Relaxed structures: amorphous Si78Mg22 oxynitride with 32% N

A learned potential made each cell by melting and quenching, and set its density. DFT then relaxed only the atoms.

A cell of the glass (Mg7N16O33Si25), relaxed in r2SCAN:
81
Lattice="10.0539 0 0 0 10.0539 0 0 0 10.0539" pbc="T T T"
O 9.489 2.581 0
N 1.193 4.54 0.031
Si 2.918 8.361 0.012
N 1.305 7.72 0.14
O 6.516 7.737 0.177
O 7.623 0.855 0.338
O 2.792 2.279 0.493
Si 0.583 6.111 0.648
N 8.949 6.16 0.568
Si 5.045 4.415 0.787
O 0.026 0.142 0.892
Si 9.018 1.381 0.908
N 5.716 2.802 0.954
Si 2.257 3.718 1.195
Mg 3.863 0.579 1.517
O 6.051 5.504 1.476
O 3.716 8.426 1.463
N 3.599 4.571 1.695
Mg 7.841 5.722 2.213
Mg 5.45 7.287 2.249
O 8.661 2.133 2.337
O 1.098 6.159 2.255
N 1.393 2.989 2.516
O 5.086 0.926 3.091
Mg 6.208 2.5 3.084
Si 9.856 2.946 3.139
O 7.309 7.51 3.069
N 2.51 0.24 3.152
Mg 2.634 8.249 3.155
O 9.34 4.518 3.314
Si 1.908 1.748 3.685
Mg 3.718 4.985 3.742
Si 0.48 5.697 3.721
O 4.13 7.01 3.904
O 5.706 4.328 4.025
O 9.573 6.953 4.147
Si 3.949 0.531 4.219
Si 8.279 7.956 4.277
O 8.96 9.476 4.342
N 0.281 1.881 4.366
O 3.231 2.055 4.646
N 1.709 5.266 4.755
O 7.261 2.602 5.147
Si 9.788 0.522 5.182
N 4.374 9.366 5.228
Si 6.525 4.025 5.377
Si 4.085 7.767 5.451
O 7.489 7.866 5.674
O 2.466 7.55 5.841
O 7.732 5.051 5.881
O 1.126 0.102 5.972
Si 1.708 6.131 6.228
O 5.435 3.799 6.597
N 5.061 6.804 6.64
O 9.136 0.976 6.708
O 0.148 6.242 6.795
Si 6.652 7.446 6.979
Mg 7.959 2.484 7.053
Si 8.788 5.422 7.157
Si 0.606 0.72 7.405
O 2.715 5.65 7.472
N 9.235 3.952 7.827
O 6.345 8.817 7.856
N 7.695 6.501 8.017
Si 5.085 3.321 8.089
Si 4.17 6.175 8.062
O 3.943 2.146 8.221
N 1.265 2.041 8.275
O 0.627 9.526 8.374
O 6.43 2.336 8.471
Si 0.286 3.448 8.973
N 4.807 4.756 9.019
N 4.094 7.684 9.035
Si 2.699 1.569 9.092
Si 5.564 8.672 9.256
O 8.747 8.526 9.495
Si 7.984 7.109 9.616
O 2.794 10.033 9.66
Si 0.169 8.986 9.817
O 5.339 0.159 9.9
Si 6.258 1.611 9.983

A cell of the glass (Mg7N16O33Si25), relaxed in r2SCAN:
81
Lattice="10.0539 0 0 0 10.0539 0 0 0 10.0539" pbc="T T T"
O 9.31 5.534 0.195
Si 0.865 5.644 0.157
Si 6.645 9.877 0.175
O 1.626 0.644 0.471
O 5.472 8.799 0.496
O 5.778 6.165 0.557
N 6.095 1.367 0.685
O 8.034 9.258 0.693
N 1.713 7.037 0.778
O 1.423 4.248 0.871
Si 3.016 3.923 1.013
Mg 8.41 3.995 0.996
N 3.541 2.385 1.577
Si 2.349 1.185 1.788
Si 5.24 2.297 1.817
O 5.903 3.815 1.793
N 3.651 5.175 1.959
Si 5.358 5.412 1.98
Si 2.73 6.653 2.096
Si 8.413 9.259 2.277
O 3.985 7.566 2.474
O 9.629 8.207 2.544
O 8.9 0.71 2.565
O 8.81 3.45 2.724
Mg 5.041 9.181 2.732
O 3.044 10.028 2.659
O 1.269 1.854 2.799
O 7.075 8.817 3.094
O 5.376 1.477 3.252
O 6.104 6.059 3.264
Si 8.964 2.072 3.42
N 1.589 6.405 3.43
Si 0.447 7.666 3.829
Mg 7.582 7.168 4.158
Si 2.782 9.649 4.285
Si 1.531 2.166 4.404
O 7.595 1.774 4.48
N 2.435 3.611 4.507
O 1.356 8.884 4.457
Si 2.09 5.311 4.623
Mg 4.819 7.05 4.566
O 4.094 8.855 4.659
Si 5.917 1.737 4.786
N 9.954 1.973 4.857
O 9.4 7.317 4.93
O 2.549 1.035 5.014
O 3.729 5.532 5.084
N 5.442 3.257 5.484
Si 3.829 3.899 5.577
O 5.766 0.556 5.782
Si 8.651 1.404 5.822
O 6.459 7.448 5.804
O 1.287 5.561 5.997
O 8.632 9.907 6.231
Mg 9.87 8.416 6.833
Mg 6.739 9.41 6.852
N 8.002 2.451 6.959
Si 6.531 3.495 6.959
N 3.109 3.871 7.126
Si 6.986 6.696 7.176
N 6.991 5.056 7.287
Si 1.543 4.747 7.428
O 8.495 7.207 7.542
N 0.198 3.887 7.867
Si 9.279 2.603 8.241
N 5.528 2.723 8.191
O 0.196 1.249 8.32
Mg 8.937 5.411 8.267
O 6.134 7.575 8.33
Si 3.795 2.88 8.35
N 1.496 8.933 8.386
O 2.922 1.483 8.49
N 1.448 6.027 8.599
O 6.846 0.325 8.681
Si 1.581 0.522 8.867
Si 6.7 1.996 9.195
O 3.752 7.421 9.168
Si 2.117 7.551 9.164
N 8.16 2.773 9.515
O 3.637 3.924 9.59
Si 5.251 7.391 9.684

A cell of the glass (Mg7N16O33Si25), relaxed in r2SCAN:
81
Lattice="10.0539 0 0 0 10.0539 0 0 0 10.0539" pbc="T T T"
Si 4.155 7.48 0.555
Si 1.404 6.138 0.69
O 7.1 0.725 0.83
N 0.444 7.596 0.844
O 9.605 0.018 0.915
Si 8.572 1.245 0.906
N 3.031 6.323 0.948
O 1.888 2.465 1.04
Mg 0.238 3.56 1.032
O 6.135 3.22 1.108
O 5.608 7.104 1.265
O 3.796 8.948 1.256
O 8.087 6.725 1.916
O 3.772 1.054 2.111
O 0.546 5.545 2.139
O 9.073 2.217 2.213
Si 9.664 6.948 2.222
Mg 6.003 0.76 2.331
Si 2.846 2.436 2.38
N 3.809 3.79 2.548
Si 6.558 6.621 2.465
Si 5.459 3.658 2.57
Si 3.585 9.45 2.854
Mg 3.23 5.729 2.993
N 6.241 5.08 3.187
O 7.624 0.509 3.504
O 3.856 7.753 3.533
O 2.103 9.603 3.508
O 5.833 2.361 3.614
Si 8.772 1.609 3.731
O 1.913 2.097 3.706
O 9.683 7.591 3.755
N 4.909 9.881 4.041
N 6.505 7.396 4.105
O 9.914 0.612 4.332
Si 1.481 0.711 4.471
Mg 8.174 9.021 4.489
Si 5.018 8.207 4.613
O 8.548 2.829 4.745
O 2.837 5.21 4.812
Si 6.813 5.674 4.774
Si 5.297 1.393 4.882
N 8.536 5.511 5.06
Si 9.507 6.927 5.353
N 4.122 2.206 5.767
O 0.616 3.953 5.818
Si 9.055 4.012 5.752
O 6.478 0.948 5.945
Mg 4.195 4.258 5.96
Si 1.76 5.128 6.003
O 0.873 6.503 6.003
N 1.824 0.519 6.144
N 6.035 5.079 6.121
O 4.639 7.971 6.191
N 8.72 8.142 6.175
Si 3.259 1.258 6.834
N 8.342 3.886 7.335
O 2.701 4.742 7.264
Si 6.132 0.642 7.547
O 9.508 1.413 7.532
Si 6.973 5.019 7.551
N 4.396 0.241 7.706
Si 0.974 0.756 7.687
Si 7.974 8.04 7.688
Si 4.896 8.605 7.71
N 6.559 9.042 7.813
O 2.211 1.948 8.034
O 7.508 6.49 7.993
Si 8.411 2.43 8.237
N 6.755 1.926 8.492
O 6.118 4.458 8.836
O 8.937 8.511 8.903
Mg 2.602 3.843 8.996
O 4.356 7.744 8.984
N 1.294 9.797 8.991
O 4.212 2.66 9.444
Si 5.77 3.017 9.535
O 8.975 2.465 9.832
O 1.058 4.866 9.798
Mg 2.886 0.997 9.906
Si 0.099 8.972 9.867

A cell of the glass (Mg7N16O35Si26), relaxed in r2SCAN:
84
Lattice="10.1814 0 0 0 10.1814 0 0 0 10.1814" pbc="T T T"
O 3.12 7.932 0.047
O 3.647 0.082 0.188
O 5.163 2.832 0.19
O 9.275 9.117 0.182
Mg 5.319 0.904 0.508
N 0.628 6.936 0.462
Si 9.132 7.518 0.477
Si 8.577 0.339 0.631
O 1.241 4.17 0.671
O 4.83 6.068 0.777
Si 2.207 0.492 0.956
Si 1.944 7.756 1.184
Si 5.076 3.181 1.774
N 8.125 7.254 1.752
O 1.796 9.272 1.821
N 1.899 1.756 1.966
Si 1.963 3.438 1.966
N 3.62 4.076 2.088
Si 3.93 5.746 2.101
O 2.653 6.718 2.242
N 8.696 0.664 2.267
O 4.884 1.568 2.259
Mg 7.071 5.688 2.319
N 6.447 3.79 2.56
Mg 0.369 10.127 3.055
O 1.228 4.224 3.23
O 4.963 6.206 3.34
Si 8.435 7.743 3.346
N 10.116 8.116 3.571
Si 7.905 0.399 3.78
Si 4.97 1.012 3.823
N 7.433 8.987 3.986
O 4.527 9.702 3.962
Si 6.819 3.2 4.108
O 7.849 6.344 4.094
N 6.587 1.492 4.249
Mg 5.652 8.257 4.4
O 3.957 2.072 4.552
O 8.439 3.441 4.615
Si 1.517 4.575 4.781
Si 4.787 5.59 4.889
N 9.175 0.729 5.086
N 3.227 4.811 5.081
Si 0.38 7.641 5.084
N 5.677 4.09 5.223
O 0.549 5.915 5.23
Si 4.131 3.369 5.45
Mg 8.678 5.322 5.455
Si 9.435 2.427 5.619
N 0.98 3.135 5.617
O 1.681 8.391 5.734
O 5.248 6.851 5.764
O 9.331 8.134 6.108
O 2.277 0.79 6.171
Si 9.071 9.732 6.461
Si 1.988 2.284 6.751
Si 1.761 9.583 6.844
O 3.559 2.927 6.954
N 8.972 2.721 7.136
O 7.943 5.686 7.178
O 7.654 9.785 7.367
Mg 6.161 6.552 7.475
N 0.222 10.055 7.491
O 2.803 9.134 7.959
O 1.394 2.22 8.244
O 6.68 1.944 8.32
Si 6.702 0.289 8.475
Mg 5.097 3.312 8.525
O 5.102 5.218 8.465
O 5.154 10.049 8.51
Si 8.247 2.621 8.571
O 0.124 5.183 8.642
Si 8.686 5.405 8.582
O 4.837 7.624 8.738
Si 0.361 1.038 8.762
Si 3.889 9.013 9.135
O 7.973 4.081 9.267
O 2.691 5.621 9.283
Si 4.216 6.215 9.418
O 8.379 6.767 9.395
N 9.092 1.489 9.563
O 1.236 0.311 9.884
Si 1.165 5.459 9.871
O 7.015 0.102 10.126

A cell of the glass (Mg7N16O33Si25), relaxed in r2SCAN:
81
Lattice="10.0539 0 0 0 10.0539 0 0 0 10.0539" pbc="T T T"
Si 8.908 0.588 0.065
O 6.147 7.27 0.124
Mg 9.131 3.868 0.357
O 9.731 1.807 0.727
Mg 8.115 7.232 0.798
Si 5.837 3.339 0.874
O 5.053 4.753 0.935
O 2.336 5.044 0.904
Mg 4.34 0.826 1.064
O 7.427 3.447 1.118
Mg 1.575 1.903 1.211
O 8.803 9.365 1.198
O 9.117 5.616 1.421
O 5.058 9.224 1.425
Si 5.508 7.738 1.628
Si 3.737 5.226 1.743
N 5.428 2.255 2.106
N 4.218 6.783 2.332
O 6.885 7.438 2.472
N 2.937 1.361 2.649
Si 9.509 9.115 2.701
Mg 7.474 2.359 2.798
O 0.809 9.991 2.768
Si 9.608 5.877 2.927
N 3.475 4.113 3.045
O 9.749 7.532 2.965
Si 4.14 2.493 3.173
O 0.86 5.009 3.312
Si 2.257 0.149 3.559
O 2.823 8.731 3.672
O 9.481 2.724 3.801
O 8.516 9.774 3.764
Si 3.711 7.384 3.891
Si 2.276 4.76 4.055
O 8.563 5.338 4.12
Mg 6.776 7.026 4.418
O 2.671 6.255 4.474
N 7.082 3.154 4.665
Si 8.614 3.751 4.737
N 4.57 2.171 4.819
N 4.928 7.742 5.003
O 6.595 0.392 5.129
O 2.018 0.736 5.115
O 2.2 3.628 5.283
Si 7.953 9.581 5.302
Mg 0.438 1.996 5.397
Si 6.205 1.967 5.418
N 7.953 7.989 5.799
Si 3.675 3.088 5.92
O 9.469 3.508 6.206
O 9.022 0.404 6.253
O 4.556 4.377 6.311
Si 4.348 8.055 6.57
Si 2.597 0.615 6.745
O 6.426 1.972 7.036
O 9.065 5.737 7.008
Si 8.889 7.337 7.048
N 3.383 6.73 7.089
N 0.382 8.189 7.058
N 3.028 9.104 7.104
N 3.443 2.023 7.235
O 1.1 0.941 7.337
Si 10.043 9.806 7.389
Si 4.204 5.358 7.576
Si 9.386 4.297 7.703
Si 2.019 7.639 7.712
O 5.567 8.358 7.67
O 5.73 5.796 8.064
O 8.064 3.533 8.437
Si 6.883 2.354 8.513
O 7.952 7.417 8.507
N 3.247 4.416 8.614
Si 6.3 7.232 8.553
Si 3.74 2.768 8.805
N 0.448 4.299 8.944
O 9.604 9.844 8.927
N 1.632 6.891 9.12
N 5.442 2.739 9.331
O 7.533 1.129 9.437
Si 1.842 5.26 9.357
O 3.011 1.882 9.953

A cell of the glass (Mg7N14O32Si23), relaxed in r2SCAN:
76
Lattice="9.8319 0 0 0 9.8319 0 0 0 9.8319" pbc="T T T"
O 2.187 0.156 0.207
Si 3.846 9.562 0.218
Si 4.084 4.073 0.262
O 9.329 9.26 0.333
O 9.429 5.549 0.373
O 3.485 5.587 0.364
Si 0.62 0.587 0.567
O 5.63 3.924 0.711
O 8.057 2.884 0.901
O 3.138 2.961 0.962
Si 8.016 8.354 1.11
Mg 9.537 3.879 1.396
Mg 0.824 6.673 1.481
O 6.977 9.418 1.769
N 4.284 9.773 1.856
O 0.554 1.377 1.969
N 8.924 7.595 2.29
Mg 3.822 2.01 2.673
O 0.686 4.924 2.696
O 2.409 7.786 2.759
Si 5.752 9.781 2.816
O 8.062 5.242 3.543
Si 3.406 9.013 3.549
Si 0.892 0.986 3.57
N 5.714 1.435 3.646
O 5.315 4.622 3.586
N 2.545 0.707 3.776
Si 9.641 5.379 3.946
Si 9.124 8.125 3.865
N 5.17 8.571 3.969
O 0.134 9.483 3.957
O 3.229 3.152 4.214
Si 2.097 7.128 4.255
O 0.04 2.162 4.376
Si 6.72 4.865 4.403
O 2.844 5.713 4.36
Si 3.933 4.539 4.471
N 0.416 6.877 4.569
N 7.842 8.399 4.929
Si 6.292 1.88 5.143
O 2.834 8.291 5.066
N 7.244 3.371 5.156
O 6.332 6.218 5.23
Si 6.235 7.848 5.206
Si 8.94 3.015 5.441
O 9.746 4.489 5.358
Mg 3.053 1.67 5.531
O 7.391 0.968 5.901
O 4.464 4.548 5.994
O 5.008 1.856 6.385
Si 7.877 9.321 6.413
Mg 0.823 5.779 6.715
O 9.284 2.576 6.952
N 6.41 8.409 6.965
O 1.853 1.496 7.113
N 9.336 9.624 7.252
Si 4.129 5.119 7.445
Si 0.266 1.278 7.494
N 2.698 5.996 7.634
O 9.228 6.502 7.804
Si 5.063 2.157 8.025
O 5.356 6.086 7.984
N 4.088 3.586 8.379
Si 5.861 7.598 8.434
Mg 0.155 8.175 8.503
O 6.537 2.294 8.617
O 7.469 4.675 8.781
O 4.281 0.985 8.931
Mg 2.507 2.074 8.984
Si 8.352 5.989 9.091
Si 3.013 6.809 9.126
O 0.447 1.671 9.169
N 4.283 8.099 9.207
N 7.327 7.412 9.571
Si 6.985 3.434 9.733
O 1.626 7.442 9.653
